Relaxed point defects in Ca2GeO4 (I4/mmm)

Each is one defect in a periodic cell, named by the atoms that it adds and removes. Nearby atoms may have rearranged, and its site needn't be the most stable one. Unless it was free, the lattice is the bulk crystal's, which may come from another functional.

One interstitial Ru atom (Ca18Ge9O36Ru, charge +2, atomic moments summing to 1.9 μB), loosely relaxed in r2SCAN:
64
Lattice="-5.5955 -5.5955 -5.8532 -5.5955 5.5955 -5.8532 5.5955 -5.5955 -5.8532" pbc="T T T"
O -5.56 -5.453 -15.697
O -3.745 -7.399 -13.651
O -3.559 -3.723 -13.562
Ca -1.866 -9.304 -13.483
Ca -1.865 -5.635 -13.455
Ca -5.51 -5.563 -13.411
Ca -5.543 -1.879 -13.437
Ca -1.864 -1.821 -13.448
O -7.463 -1.874 -11.912
O -1.865 -7.518 -11.815
O -5.57 -3.679 -11.797
O -3.789 -5.614 -11.667
Ge -3.726 -3.734 -11.704
Ge -0.005 -3.735 -11.706
O -9.333 -0.075 -11.74
O -5.587 -0.081 -11.745
Ge -7.459 -0.025 -11.73
O -3.551 -1.867 -11.612
O -0.176 -1.867 -11.612
O -1.865 -3.978 -11.396
Ca -1.866 -9.256 -10.064
Ca -1.866 -6.087 -10.007
Ca -9.289 -1.869 -10.039
Ca -5.632 -1.867 -10.037
O -0.027 -7.563 -9.86
Ca -1.865 -1.099 -9.917
O -3.877 -3.748 -9.768
O 0.149 -3.747 -9.77
O -7.459 -0.162 -9.849
O -3.767 0.14 -9.843
Ru -1.864 -3.52 -9.442
O 1.85 -5.69 -7.787
O -1.867 -5.443 -7.796
O -1.866 -2.109 -7.825
O -5.578 -1.803 -7.797
O -1.86 1.808 -7.838
O -5.768 1.873 -7.71
Ca -3.818 0.028 -7.557
Ca -3.784 3.722 -7.585
Ca -3.829 -3.795 -7.499
Ca 0.101 -3.797 -7.5
O -5.555 -3.732 -5.974
O 1.822 -3.732 -5.972
O -1.867 -0.035 -6.037
O -3.756 1.915 -5.952
Ge -1.865 1.856 -5.966
Ge -5.585 -5.589 -5.91
Ge 1.855 -5.59 -5.911
O 3.73 -5.413 -5.934
Ge -5.564 -1.88 -5.923
O -3.709 -1.891 -5.891
Ge -1.864 -1.906 -5.862
O -0.02 -1.887 -5.896
Ge 1.835 -1.88 -5.924
O -5.536 -0.019 -5.813
O -1.861 -3.768 -5.702
Ca -3.675 -0.021 -4.19
Ca -0.053 -0.022 -4.189
Ca -3.747 -3.741 -4.147
Ca 0.018 -3.739 -4.146
O -1.867 1.838 -4.074
O 1.891 -1.967 -4.007
O -1.863 -1.758 -3.987
O 0.018 -0.094 -1.932

One interstitial Ru atom (Ca18Ge9O36Ru, charge +4), loosely relaxed in r2SCAN:
64
Lattice="-5.5955 -5.5955 -5.8532 -5.5955 5.5955 -5.8532 5.5955 -5.5955 -5.8532" pbc="T T T"
O -5.539 -5.582 -15.7
O -3.769 -7.386 -13.568
O -3.564 -3.842 -13.553
Ca -1.866 -9.308 -13.456
Ca -1.864 -5.676 -13.401
Ca -5.527 -5.575 -13.386
Ca -5.442 -1.909 -13.398
Ca -1.865 -1.808 -13.447
O -7.462 -1.8 -12.13
O -1.864 -7.539 -11.788
Ge -7.461 -3.709 -11.806
O -3.577 -1.878 -11.764
O -0.152 -1.877 -11.763
O -5.558 -3.67 -11.699
Ge -3.725 -3.746 -11.727
Ge -7.46 -0.041 -11.557
O -3.772 -5.595 -11.476
O 0.044 -5.595 -11.473
O -1.865 -3.918 -11.316
Ca -1.864 -6.289 -9.966
Ca -9.328 -1.83 -9.98
Ca -5.591 -1.831 -9.978
Ca -1.864 -1.277 -9.967
O -7.46 -3.669 -9.929
O -0.008 -7.616 -9.789
O -7.459 -0.314 -9.768
O -3.787 0.011 -9.847
O -3.694 -3.432 -9.74
O -0.039 -3.43 -9.739
Ru -1.867 -3.822 -9.341
O -1.865 -5.107 -8.001
O -5.581 -5.575 -7.788
O 1.852 -5.572 -7.788
O -1.869 -2.246 -7.799
O -1.863 1.717 -7.798
O -5.553 -1.789 -7.713
O -5.759 1.751 -7.699
Ca -3.799 0.018 -7.534
Ca -3.886 3.689 -7.545
Ca -3.913 -3.672 -7.42
Ca 0.179 -3.67 -7.42
O -0.03 -5.646 -5.952
O -1.866 -0.057 -5.989
Ge -5.585 -5.586 -5.906
O -3.699 -5.642 -5.949
Ge 1.855 -5.587 -5.906
O 3.731 -5.462 -5.901
O -5.573 -3.734 -5.866
O 1.841 -3.735 -5.864
Ge -5.6 1.848 -5.873
Ge -5.565 -1.873 -5.845
O -3.705 -1.892 -5.841
Ge -1.865 -1.937 -5.804
O -0.024 -1.888 -5.846
Ge 1.837 -1.874 -5.846
O -3.767 1.926 -5.846
O -1.862 -3.806 -5.58
Ca 3.732 -3.753 -4.182
Ca -3.6 -0.033 -4.18
Ca -0.129 -0.034 -4.181
Ca -3.793 -3.75 -4.108
Ca 0.068 -3.751 -4.106
O 1.873 -2.018 -3.937
O -1.863 -1.752 -3.944

One interstitial Ru atom (Ca18Ge9O36Ru), loosely relaxed in r2SCAN:
64
Lattice="-5.5955 -5.5955 -5.8532 -5.5955 5.5955 -5.8532 5.5955 -5.5955 -5.8532" pbc="T T T"
O -5.596 -5.465 -15.701
O -3.789 -7.337 -13.643
O -3.615 -3.735 -13.551
Ca -5.565 -5.557 -13.423
Ca -1.866 -5.598 -13.422
Ca -5.529 -1.911 -13.395
Ca -1.865 -1.872 -13.404
O -7.462 -1.846 -11.869
O -1.864 -7.65 -11.83
O -5.593 -3.791 -11.804
Ge -3.728 -3.732 -11.666
Ge -0.002 -3.732 -11.666
O -3.571 -5.614 -11.635
O -0.158 -5.613 -11.633
O -3.842 -1.853 -11.619
O -1.865 -3.426 -11.499
Ca -5.499 -5.612 -10.007
Ca -9.258 -1.849 -10.025
Ca -5.654 -1.849 -10.025
Ca -1.866 -6.342 -9.947
Ca -1.861 -1.484 -9.907
O -7.458 0.02 -9.869
O -3.732 0.128 -9.85
O 0.027 -7.65 -9.842
O -3.993 -3.773 -9.794
O 0.266 -3.769 -9.794
O -7.458 -3.485 -9.829
Ru -1.864 -4.044 -9.507
O 1.891 -5.726 -7.78
O -1.87 -5.55 -7.803
O -5.537 -1.741 -7.791
O -1.863 1.748 -7.759
O -1.862 -1.466 -7.652
O -5.712 1.861 -7.698
Ca 3.732 -3.804 -7.612
Ca -3.722 -3.641 -7.556
Ca -0.005 -3.638 -7.556
Ca -3.757 0.038 -7.571
Ca -3.8 3.689 -7.544
O -5.561 -3.743 -6.046
O -1.865 -3.663 -5.977
O 1.833 -3.744 -6.044
O -3.734 1.805 -5.953
Ge -5.565 -5.593 -5.896
Ge -1.865 -5.556 -5.92
Ge 1.836 -5.595 -5.899
O 3.731 -5.585 -5.893
O -3.714 -5.55 -5.887
O -0.016 -5.55 -5.896
Ge -5.585 -1.892 -5.926
Ge 1.856 -1.893 -5.924
Ge -1.866 1.863 -5.859
O -3.743 -1.794 -5.843
Ge -1.865 -1.786 -5.813
O 0.014 -1.793 -5.84
O -5.482 3.744 -5.765
O -1.866 0.045 -5.498
Ca 3.728 -3.823 -4.177
Ca -3.695 -3.72 -4.153
Ca -0.039 -3.724 -4.153
Ca -3.83 -0.016 -4.152
O 1.839 -2.056 -3.988
O -1.866 -2.031 -3.944
O -0.025 -0.128 -1.926

One interstitial Ru atom (Ca18Ge9O36Ru, charge +1, atomic moments summing to 1 μB), loosely relaxed in r2SCAN:
64
Lattice="-5.5955 -5.5955 -5.8532 -5.5955 5.5955 -5.8532 5.5955 -5.5955 -5.8532" pbc="T T T"
O -5.589 -5.475 -15.71
O -3.8 -7.329 -13.641
O -3.611 -3.745 -13.552
Ca -5.575 -5.559 -13.42
Ca -1.865 -5.612 -13.427
Ca -5.497 -1.921 -13.394
Ca -1.864 -1.867 -13.411
O -7.461 -1.839 -11.934
O -1.865 -7.657 -11.84
O -5.577 -3.792 -11.76
Ge -7.461 -3.725 -11.715
Ge -3.721 -3.733 -11.685
Ge -0.008 -3.734 -11.685
O -3.551 -5.612 -11.597
O -0.179 -5.612 -11.598
O -3.83 -1.856 -11.619
O -1.864 -3.437 -11.46
Ca -5.506 -5.606 -10.012
Ca -9.256 -1.82 -10.029
Ca -5.659 -1.822 -10.029
Ca -1.867 -6.433 -9.945
Ca -1.864 -1.438 -9.93
O -7.457 -0.001 -9.882
O -3.737 0.12 -9.859
O 0.018 -7.662 -9.838
O -3.882 -3.749 -9.769
O 0.154 -3.749 -9.769
O -7.459 -3.463 -9.841
Ru -1.865 -4.062 -9.486
O -1.867 -5.49 -7.853
O 1.903 -5.723 -7.788
O -5.525 -1.736 -7.788
O -1.862 1.719 -7.751
O -1.862 -1.524 -7.668
O -5.717 1.852 -7.699
Ca 3.732 -3.81 -7.619
Ca -3.747 0.035 -7.568
Ca -3.738 -3.6 -7.511
Ca 0.007 -3.596 -7.512
Ca -3.832 3.674 -7.543
O -5.56 -3.741 -6.04
O -1.866 -3.668 -5.966
O 1.83 -3.742 -6.044
Ge -5.562 -5.591 -5.908
O -3.71 -5.554 -5.924
Ge -1.865 -5.553 -5.934
O -0.02 -5.554 -5.929
Ge 1.833 -5.592 -5.911
O 3.732 -5.579 -5.894
Ge -5.583 -1.89 -5.925
Ge 1.853 -1.891 -5.926
O -3.748 1.803 -5.91
O -3.744 -1.784 -5.832
Ge -1.865 -1.787 -5.807
O 0.014 -1.785 -5.83
O -5.494 3.74 -5.764
O -1.865 0.048 -5.518
Ca 3.73 -3.845 -4.182
Ca -3.691 -3.726 -4.151
Ca -0.04 -3.73 -4.153
Ca -3.819 -0.01 -4.156
O 1.847 -2.069 -3.985
O -1.865 -2.026 -3.944
O -0.035 -0.125 -1.935

One interstitial Ru atom (Ca18Ge9O36Ru, charge +3, atomic moments summing to 0.9 μB), loosely relaxed in r2SCAN:
64
Lattice="-5.5955 -5.5955 -5.8532 -5.5955 5.5955 -5.8532 5.5955 -5.5955 -5.8532" pbc="T T T"
O -5.549 -5.494 -15.689
O -3.738 -7.445 -13.645
O -3.547 -3.71 -13.56
Ca -1.865 -9.322 -13.493
Ca -1.862 -5.662 -13.465
Ca -5.493 -5.561 -13.414
Ca -5.468 -1.893 -13.432
Ca -1.868 -1.807 -13.436
O -7.465 -1.82 -12.075
Ge -7.46 -3.728 -11.856
O -1.865 -7.569 -11.792
O -5.571 -3.71 -11.789
O -3.679 -5.606 -11.692
O -0.046 -5.607 -11.691
Ge -3.735 -3.736 -11.71
O -3.621 -1.868 -11.608
O -0.107 -1.868 -11.609
O -1.864 -3.781 -11.309
Ca -1.865 -9.291 -10.071
Ca -1.865 -6.181 -9.992
O -7.462 -3.707 -9.972
Ca -9.283 -1.864 -10.043
Ca -5.637 -1.862 -10.042
O 0.019 -7.539 -9.85
Ca -1.864 -1.16 -9.949
O -7.459 -0.236 -9.855
O -3.857 -3.808 -9.763
O 0.132 -3.807 -9.763
O -3.778 0.101 -9.835
Ru -1.863 -3.639 -9.371
O -1.864 -5.194 -7.891
O -1.866 -2.234 -7.898
O -1.859 1.784 -7.856
O 1.873 -5.654 -7.774
O -5.583 -1.848 -7.791
O -5.781 1.884 -7.706
Ca -3.831 0.028 -7.56
Ca -3.868 3.704 -7.579
Ca -3.881 -3.773 -7.482
Ca 0.153 -3.772 -7.48
O -1.866 -0.056 -6.096
Ge -5.58 -5.588 -5.898
O -3.719 -5.641 -5.927
Ge -1.865 -5.587 -5.853
O -0.011 -5.646 -5.929
Ge 1.849 -5.589 -5.899
O 3.73 -5.446 -5.913
O -5.552 -3.734 -5.908
O 1.821 -3.734 -5.904
Ge -5.574 -1.883 -5.917
O -3.706 -1.862 -5.925
O -0.023 -1.856 -5.93
Ge 1.845 -1.882 -5.918
Ge -5.589 1.859 -5.857
O -3.754 1.883 -5.943
Ge -1.864 -1.899 -5.808
O -1.861 -3.745 -5.61
Ca -3.682 -0.012 -4.189
Ca -0.049 -0.012 -4.189
Ca -3.776 -3.735 -4.136
Ca 0.048 -3.733 -4.134
O 1.843 -1.941 -3.997
O -1.864 -1.685 -3.965
O -0.009 -0.061 -1.921
